Relaxed structures: KAgBr2

In KAgBr2, every Ag atom was replaced by Na, Cu or In. Each began in the structure of KAgBr2, and the atoms and the lattice relaxed within its symmetry.

KNaBr2 (P-3m1), relaxed in r2SCAN (VASP):
{"group": "P-3m1", "cell": {"a": 4.331, "c": 7.61}, "sites": [["Br", "2d", "1/3", "2/3", 0.7234], ["K", "1a", 0, 0, 0], ["Na", "1b", 0, 0, 0.5]]}

KNaBr2 (P-3m1), relaxed in PBEsol (GPAW):
{"group": "P-3m1", "cell": {"a": 4.301, "c": 7.568}, "sites": [["Br", "2d", "1/3", "2/3", 0.7251], ["K", "1a", 0, 0, 0], ["Na", "1b", 0, 0, 0.5]]}

KNaBr2 (P-3m1), relaxed in LDA (CP2K):
{"group": "P-3m1", "cell": {"a": 4.209, "c": 7.433}, "sites": [["Br", "2d", "1/3", "2/3", 0.7256], ["K", "1a", 0, 0, 0], ["Na", "1b", 0, 0, 0.5]]}

KInBr2 (P-3m1), relaxed in r2SCAN (VASP):
{"group": "P-3m1", "cell": {"a": 4.572, "c": 8.057}, "sites": [["Br", "2d", "1/3", "2/3", 0.7548], ["In", "1b", 0, 0, 0.5], ["K", "1a", 0, 0, 0]]}

KInBr2 (P-3m1), relaxed in PBEsol (GPAW):
{"group": "P-3m1", "cell": {"a": 4.51, "c": 7.913}, "sites": [["Br", "2d", "1/3", "2/3", 0.7514], ["In", "1b", 0, 0, 0.5], ["K", "1a", 0, 0, 0]]}

KInBr2 (P-3m1), relaxed in LDA (CP2K):
{"group": "P-3m1", "cell": {"a": 4.426, "c": 7.811}, "sites": [["Br", "2d", "1/3", "2/3", 0.7544], ["In", "1b", 0, 0, 0.5], ["K", "1a", 0, 0, 0]]}

KNaBr2 (P-3m1), held on the lattice of KAgBr2, relaxed in r2SCAN (VASP):
{"group": "P-3m1", "cell": {"a": 4.292, "c": 7.356}, "sites": [["Br", "2d", "1/3", "2/3", 0.7223], ["K", "1a", 0, 0, 0], ["Na", "1b", 0, 0, 0.5]]}

KNaBr2 (P-3m1), held on the lattice of KAgBr2, relaxed in PBEsol (GPAW):
{"group": "P-3m1", "cell": {"a": 4.238, "c": 7.227}, "sites": [["Br", "2d", "1/3", "2/3", 0.7235], ["K", "1a", 0, 0, 0], ["Na", "1b", 0, 0, 0.5]]}

KNaBr2 (P-3m1), held on the lattice of KAgBr2, relaxed in LDA (CP2K):
{"group": "P-3m1", "cell": {"a": 4.181, "c": 7.093}, "sites": [["Br", "2d", "1/3", "2/3", 0.7242], ["K", "1a", 0, 0, 0], ["Na", "1b", 0, 0, 0.5]]}
